Relaxed structures from a DFT study of a C vacancy near the interface of SiO2 on the polar faces of 4H-SiC

They can include metastable forms and reference structures, such as a clean host or a free molecule. Learned potentials proposed many of the starting structures, and made any amorphous part.

A periodic cell (C181H16O126Si240, charge +1, net moment 1 μB), relaxed in HSE06:
563
Lattice="10.6704 11.089 0 -11.524 11.089 0 -0.8096 0.6209 25.9901" pbc="T T T"
C 4.036 4.682 0.531
C 3.626 15.718 0.512
C 2.736 18.709 0.634
C -4.944 6.861 0.707
C 6.101 6.872 0.705
C -2.814 9.026 0.702
C 8.261 9.031 0.702
C 2.34 10.493 0.747
C -3.565 12.137 0.74
C 7.539 12.145 0.722
C -6.598 12.739 0.653
C 4.508 12.713 0.653
C 0.533 16.38 0.726
C 1.886 2.385 0.775
C -1.068 3.066 0.806
C 1.007 5.333 0.77
C -1.896 6.075 0.803
C 0.235 8.264 0.807
C -5.792 9.819 0.786
C 5.266 9.783 0.781
C -8.782 10.559 0.768
C -0.674 11.194 0.771
C 10.421 11.203 0.773
C 1.466 13.444 0.759
C -1.515 14.138 0.798
C -4.503 14.984 0.783
C 6.606 14.982 0.782
C -2.359 17.16 0.803
C -0.251 19.375 0.809
O 3.171 7.58 0.987
Si 3.2 13.982 1.239
Si 2.317 16.937 1.179
Si 2.753 5.81 1.306
Si -3.244 7.32 1.347
Si -6.226 8.085 1.336
Si -4.062 10.325 1.279
Si 7.026 10.323 1.268
Si -7.907 13.988 1.257
Si -5.792 16.218 1.31
Si 5.304 16.218 1.299
Si 0.618 3.583 1.415
Si -2.358 4.326 1.391
Si 4.896 8.084 1.4
Si 1.894 8.817 1.407
Si -1.104 9.493 1.379
Si -7.066 11.046 1.367
Si 4.032 11.041 1.368
Si -10.067 11.747 1.392
Si 1.034 11.724 1.377
Si -4.932 13.266 1.361
Si 6.171 13.268 1.354
Si 0.18 14.655 1.388
Si -2.792 15.409 1.395
Si -0.663 17.67 1.441
Si -3.686 18.417 1.352
Si 1.464 19.904 1.351
Si -1.547 20.588 1.381
Si -0.227 6.582 1.47
Si -1.895 12.452 1.507
Si 9.208 12.457 1.502
C 2.32 16.928 3.127
C 2.755 5.834 3.187
C -3.221 7.316 3.231
C -6.222 8.07 3.218
C 4.874 8.068 3.246
C -4.063 10.31 3.193
C 7.027 10.312 3.186
C -7.063 11.035 3.244
C 4.033 11.031 3.243
C -4.932 13.239 3.242
C 6.167 13.239 3.236
C -7.906 13.987 3.177
C 3.193 13.982 3.163
C -5.798 16.2 3.205
C 5.298 16.199 3.197
C -3.656 18.407 3.232
C 1.475 19.892 3.236
C 0.621 3.609 3.283
C -2.361 4.36 3.263
C -0.218 6.571 3.311
C 1.91 8.796 3.258
C -1.093 9.513 3.258
C 1.046 11.745 3.256
C -10.057 11.755 3.268
C -1.922 12.472 3.337
C 9.173 12.477 3.335
C 0.193 14.69 3.263
C -2.791 15.444 3.264
C -0.652 17.657 3.291
C -1.529 20.608 3.26
Si -4.508 8.569 3.836
Si 4.881 14.476 3.845
Si 1.913 15.212 3.824
Si 4.018 17.429 3.825
Si 0.207 1.89 3.931
Si 2.338 4.106 3.861
Si -0.657 4.84 3.908
Si -3.663 5.594 3.856
Si 4.46 6.332 3.865
Si 1.489 7.067 3.892
Si -1.522 7.802 3.899
Si 6.6 8.575 3.85
Si -7.493 9.305 3.867
Si 3.609 9.315 3.893
Si 0.612 10.027 3.895
Si -2.373 10.746 3.901
Si 8.723 10.751 3.899
Si -5.354 11.514 3.866
Si 5.744 11.521 3.865
Si -8.34 12.261 3.866
Si 2.757 12.268 3.861
Si -0.215 12.979 3.921
Si -3.226 13.719 3.894
Si 7.87 13.723 3.892
Si -6.213 14.471 3.856
Si -1.079 15.928 3.893
Si -4.084 16.681 3.861
Si 1.068 18.158 3.853
Si -1.944 18.891 3.889
Si 0.189 21.111 3.884
C -3.657 5.595 5.744
C 4.455 6.342 5.748
C -4.509 8.563 5.732
C 6.589 8.566 5.74
C -6.212 14.468 5.75
C 4.885 14.468 5.741
C 1.916 15.212 5.731
C -4.083 16.683 5.748
C 4.024 17.431 5.725
C 1.065 18.16 5.745
C 0.199 1.895 5.8
C 2.343 4.12 5.754
C -0.656 4.847 5.779
C 1.493 7.071 5.768
C -1.514 7.805 5.775
C -7.492 9.303 5.758
C 3.607 9.303 5.772
C 0.621 10.026 5.78
C -2.373 10.75 5.777
C 8.72 10.753 5.777
C -5.355 11.503 5.754
C 5.741 11.505 5.753
C -8.341 12.26 5.763
C 2.757 12.259 5.758
C -0.224 12.981 5.792
C -3.228 13.718 5.77
C 7.869 13.721 5.769
C -1.082 15.935 5.768
C -1.942 18.894 5.768
C 0.192 21.116 5.774
Si 0.637 3.624 6.394
Si -2.373 4.36 6.377
Si 2.763 5.839 6.403
Si -0.221 6.576 6.384
Si -3.237 7.325 6.365
Si -6.214 8.065 6.37
Si 4.887 8.067 6.386
Si 1.906 8.798 6.405
Si -1.089 9.529 6.405
Si -4.083 10.274 6.396
Si 7.015 10.279 6.4
Si -7.06 11.022 6.393
Si 4.037 11.029 6.398
Si -10.043 11.754 6.408
Si 1.055 11.757 6.408
Si -1.945 12.481 6.385
Si 9.149 12.483 6.388
Si -4.938 13.222 6.381
Si 6.157 13.227 6.378
Si -7.909 13.975 6.4
Si 3.186 13.981 6.387
Si 0.214 14.715 6.38
Si -2.795 15.447 6.375
Si -5.791 16.195 6.373
Si 5.3 16.199 6.36
Si 2.335 16.931 6.382
Si -0.643 17.665 6.37
Si -3.658 18.414 6.367
Si 1.48 19.884 6.39
Si -1.515 20.619 6.399
C -2.367 4.357 8.25
C -3.236 7.332 8.236
C -2.793 15.445 8.248
C -5.797 16.199 8.248
C 5.299 16.2 8.239
C -0.639 17.67 8.242
C -3.663 18.421 8.237
C 0.644 3.627 8.264
C 2.76 5.84 8.289
C -0.213 6.581 8.252
C -6.211 8.063 8.261
C 4.887 8.064 8.271
C -9.19 8.796 8.276
C 1.908 8.797 8.286
C -1.086 9.534 8.283
C -4.083 10.279 8.284
C 7.013 10.28 8.286
C -7.062 11.02 8.286
C 4.035 11.022 8.288
C -10.045 11.758 8.293
C 1.053 11.758 8.291
C -1.946 12.478 8.254
C 9.149 12.479 8.256
C -4.943 13.213 8.259
C 6.154 13.215 8.257
C -7.909 13.972 8.291
C 3.187 13.974 8.282
C 0.218 14.716 8.254
C 2.332 16.93 8.275
C -1.514 20.624 8.28
Si -1.936 6.114 8.828
Si -1.483 14.193 8.847
Si -4.531 14.944 8.838
Si 6.563 14.946 8.835
Si -2.36 17.203 8.824
Si -1.058 3.104 8.852
Si 1.052 5.344 8.919
Si -4.934 6.831 8.888
Si -7.909 7.565 8.915
Si 3.19 7.565 8.925
Si 0.197 8.3 8.907
Si -2.801 9.045 8.904
Si -5.789 9.782 8.922
Si 5.309 9.785 8.926
Si -8.765 10.521 8.916
Si 2.333 10.524 8.92
Si -11.762 11.265 8.909
Si -0.664 11.266 8.909
Si -3.649 12.005 8.916
Si 7.447 12.007 8.918
Si -6.64 12.738 8.945
Si 4.456 12.742 8.941
Si -9.614 13.488 8.93
Si 1.484 13.491 8.924
Si -7.489 15.694 8.926
Si 3.607 15.697 8.915
Si 0.626 16.435 8.909
Si -5.358 17.919 8.894
Si -0.229 19.389 8.9
Si -3.227 20.135 8.904
C -1.044 3.092 10.709
C -1.935 6.12 10.671
C -1.47 14.181 10.704
C -4.54 14.935 10.684
C 6.556 14.936 10.682
C -2.361 17.209 10.669
C 1.052 5.341 10.822
C -4.931 6.83 10.78
C -7.904 7.567 10.816
C 3.194 7.567 10.824
C 0.194 8.294 10.792
C -2.801 9.044 10.794
C -5.788 9.783 10.822
C 5.31 9.784 10.825
C -8.769 10.523 10.801
C 2.328 10.524 10.803
C -11.766 11.273 10.796
C -0.668 11.274 10.796
C -3.645 12.011 10.822
C 7.451 12.011 10.823
C -9.616 13.498 10.831
C 1.482 13.499 10.825
C -7.485 15.696 10.826
C 3.612 15.698 10.818
C 0.625 16.431 10.814
C -5.358 17.918 10.785
C -0.233 19.383 10.787
C -3.229 20.134 10.795
C -6.643 12.738 10.868
C 4.453 12.739 10.865
Si -2.365 4.353 11.091
Si -2.791 15.442 11.09
Si -5.326 5.092 11.386
Si -0.259 6.56 11.399
Si -3.216 7.298 11.386
Si -9.2 8.798 11.416
Si 1.897 8.799 11.421
Si -1.084 9.542 11.395
Si -4.077 10.279 11.438
Si 7.02 10.28 11.44
Si -10.052 11.763 11.407
Si 1.045 11.765 11.405
Si -5.751 16.18 11.39
Si 2.338 16.932 11.45
Si -0.684 17.649 11.394
Si -3.641 18.387 11.387
Si -1.51 20.631 11.393
Si -1.511 1.425 11.454
Si 0.603 3.62 11.46
Si 2.764 5.842 11.458
Si -6.196 8.059 11.462
Si 4.902 8.06 11.466
Si -7.075 10.996 11.481
Si 4.023 10.998 11.48
Si -1.937 12.514 11.452
Si -4.918 13.252 11.451
Si 6.179 13.253 11.45
Si -7.923 13.989 11.504
Si 3.174 13.992 11.497
Si 0.177 14.711 11.453
C -2.358 4.337 12.813
C -2.785 15.426 12.811
C -5.28 5.081 13.262
C -0.286 6.53 13.296
C -3.197 7.267 13.278
C -9.219 8.795 13.289
C 1.878 8.796 13.292
C -1.081 9.557 13.261
C -4.077 10.279 13.323
C 7.019 10.28 13.326
C -10.048 11.765 13.262
C 1.049 11.768 13.258
C -5.706 16.169 13.266
C -0.712 17.619 13.292
C -3.623 18.356 13.279
C -1.508 20.645 13.26
C -1.515 1.451 13.426
C 0.563 3.625 13.409
C 2.784 5.858 13.359
C -6.178 8.054 13.4
C 4.919 8.055 13.403
C -7.078 10.978 13.401
C 4.02 10.98 13.4
C -1.942 12.541 13.424
C -4.903 13.266 13.38
C 6.194 13.266 13.379
C 0.137 14.715 13.402
C 2.357 16.947 13.351
C -7.942 14.01 13.463
C 3.156 14.012 13.454
Si -0.905 4.791 13.843
Si -3.46 5.435 13.787
Si -1.502 7.813 13.842
Si -1.33 15.881 13.839
Si -3.885 16.524 13.788
Si -1.928 18.902 13.842
Si -2.742 2.88 13.871
Si -6.543 6.297 13.916
Si 4.555 6.298 13.92
Si 1.42 7.071 13.894
Si -10.48 10.044 13.879
Si 0.618 10.048 13.88
Si -2.369 10.774 13.925
Si 8.729 10.773 13.925
Si -3.168 13.969 13.87
Si 0.994 18.159 13.89
Si 0.223 1.871 13.99
Si 2.244 4.196 14.044
Si -4.434 8.525 13.955
Si 6.664 8.525 13.957
Si -7.542 9.213 14.032
Si 3.555 9.215 14.033
Si -5.354 11.516 13.963
Si 5.742 11.519 13.965
Si -8.364 12.234 13.96
Si 2.735 12.239 13.952
Si -0.203 12.964 13.985
Si -6.175 14.503 13.959
Si 4.921 14.504 13.955
Si 1.818 15.286 14.036
C -2.379 4.406 15.128
C -2.803 15.495 15.127
H 1.26 7.143 15.342
H 0.835 18.229 15.337
O -6.306 6.161 15.544
O 4.793 6.163 15.547
O -1.56 7.943 15.471
O -10.429 10.211 15.523
O 0.672 10.222 15.522
O -1.985 19.032 15.471
O 0.424 1.654 15.649
O -4.107 8.56 15.584
O 6.991 8.561 15.586
O -7.77 8.936 15.648
O 3.327 8.937 15.649
O -2.363 10.511 15.554
O 8.735 10.511 15.555
O -5.456 11.525 15.579
O 5.631 11.534 15.581
O -8.575 12.114 15.588
O 2.528 12.126 15.58
O -0.001 12.753 15.644
O -6.011 14.719 15.588
O 5.083 14.719 15.585
O 1.985 4.489 15.659
O 1.562 15.576 15.65
Si -2.613 9.001 16.12
Si -3.037 20.091 16.12
H -2.397 4.447 16.213
Si -9.999 11.629 16.213
Si 1.104 11.644 16.204
H -2.819 15.535 16.212
Si -6.342 16.003 16.514
Si 4.754 16.003 16.512
H -0.707 1.767 17.08
Si 2.396 5.139 17.095
O 2.44 6.753 17.09
Si -8.025 8.247 17.11
Si 3.067 8.251 17.111
Si -5.306 11.837 17.142
Si 5.784 11.846 17.144
H -1.129 12.855 17.092
Si 1.969 16.226 17.086
O 2.015 17.84 17.083
O -4.074 12.86 17.321
O 7.013 12.873 17.32
O -7.65 15.66 17.397
O 3.447 15.658 17.396
O -4.834 5.279 17.648
O -2.354 8.944 17.687
O -6.638 12.557 17.728
O 4.452 12.556 17.747
O -5.261 16.368 17.651
O -2.78 20.036 17.688
O -6.574 8.196 17.805
O 4.515 8.204 17.812
O -9.882 11.49 17.813
O 1.234 11.516 17.803
O -1.089 1.557 17.941
O -5.042 10.41 17.872
O 6.055 10.417 17.869
O 2.062 9.106 18.049
O -1.509 12.64 17.953
O -9.026 9.096 18.057
O 1.511 4.595 18.335
O 1.075 15.683 18.32
Si -2.922 13.249 18.382
Si 8.172 13.256 18.377
O -2.391 3.788 18.51
O -2.818 14.871 18.505
Si 5.567 9.082 18.648
O -2.153 6.486 18.722
Si -5.529 9.074 18.651
O -2.595 17.569 18.7
Si -2.715 7.992 18.935
Si -9.623 10.319 18.93
Si 1.467 10.337 18.914
Si -3.145 19.077 18.93
O -4.325 8.075 19.048
O -4.755 19.172 19.047
Si -6.981 13.305 19.126
Si 4.116 13.317 19.141
Si -5.232 5.045 19.242
Si -5.661 16.129 19.243
O -8.548 13.672 19.251
O 2.556 13.703 19.28
O -6.068 14.581 19.411
O 5.046 14.581 19.415
Si -2.415 5.078 19.49
Si -2.844 16.164 19.478
Si 1.883 3.691 19.642
O 0.045 10.06 19.613
Si 1.451 14.81 19.646
H -6.283 5.943 19.711
H -6.705 17.034 19.715
O -0.36 21.108 19.654
O -3.359 12.561 19.781
O 7.74 12.558 19.773
O -6.232 9.56 20.009
O 4.868 9.572 20.01
O -3.892 5.237 20.131
O 2.5 10.667 20.144
O -4.318 16.314 20.129
O 0.516 3.009 20.179
O -8.589 10.661 20.151
O 0.097 14.108 20.187
O -2.054 8.612 20.257
O -6.565 12.255 20.27
O 4.521 12.264 20.292
O -2.476 19.675 20.258
O -1.75 15.949 20.641
O -1.336 4.843 20.662
Si -7.044 10.775 20.668
Si 4.042 10.779 20.663
Si -1.009 9.716 20.785
Si -1.437 20.775 20.806
O 2.462 4.597 20.889
O 2.001 15.759 20.871
Si -0.525 3.59 21.288
O -1.857 10.99 21.311
O 9.236 10.971 21.299
Si 8.244 12.249 21.265
Si -2.857 12.267 21.279
Si -0.947 14.699 21.285
O 1.037 6.643 21.638
O -1.559 2.448 21.74
O -1.986 13.561 21.736
O 0.619 17.798 21.757
O -0.185 9.051 22.012
Si 1.643 5.226 22.139
O -0.676 20.11 22.074
O -6.596 10.72 22.227
O 4.482 10.708 22.235
O -4.178 12.046 22.215
O 6.918 12.015 22.194
Si 1.221 16.348 22.167
O 0.414 4.2 22.485
O -0.019 15.319 22.483
Si 0.392 7.707 22.693
Si -0.24 18.73 22.759
Si 5.622 11.549 23.058
Si -5.484 11.561 23.067
O -1.559 17.885 23.218
O -0.923 6.889 23.292
Si 2.563 8.671 23.402
O 2.479 5.587 23.499
O 2.099 16.61 23.505
O -6.298 12.713 23.841
O 4.829 12.698 23.841
O -2.149 4.514 24.144
O -2.714 15.563 24.131
O 0.705 19.011 24.051
O 2.207 9.996 24.248
O -7.523 14.819 24.246
O 3.61 14.771 24.235
O -1.308 2.051 24.341
O -6.029 5.975 24.33
O -7.173 8.167 24.281
O -4.431 8.245 24.302
O 3.879 8.229 24.295
O -2.405 10.389 24.348
O -4.952 10.664 24.296
O 6.14 10.658 24.294
O -1.784 13.133 24.336
O -6.51 17.108 24.33
O -4.884 19.344 24.31
O -8.715 10.109 24.352
O 8.688 10.399 24.352
O -11.105 11.233 24.353
O -0.028 11.272 24.351
O 2.244 12.572 24.381
O -8.903 12.659 24.379
Si -1.391 5.938 24.498
Si -1.94 16.973 24.485
Si 3.609 5.218 24.613
Si 3.231 16.262 24.61
Si -5.789 7.504 24.83
Si 5.259 7.548 24.815
Si -8.666 8.554 24.773
Si -3.801 9.681 24.835
Si 7.297 9.685 24.839
Si -7.467 13.314 24.754
Si 3.653 13.278 24.758
Si 1.479 11.249 24.884
Si -9.603 11.311 24.916
Si -1.492 11.641 24.898
Si 9.63 11.637 24.901
Si -2.256 3.155 25.064
Si -2.741 14.221 25.066
O 0.012 5.739 25.346
O 7.054 13.257 25.346
O -0.536 16.752 25.306
O -2.459 6.805 25.371
O -4.087 13.238 25.358
O -2.972 17.869 25.367
H 0.995 3.015 25.671
H -0.601 8.847 25.702
H -6.633 10.449 25.684
H 4.414 10.379 25.679
H 0.575 14.08 25.654
H -5.288 15.594 25.679
H 5.824 15.591 25.678
H -1.076 19.952 25.705
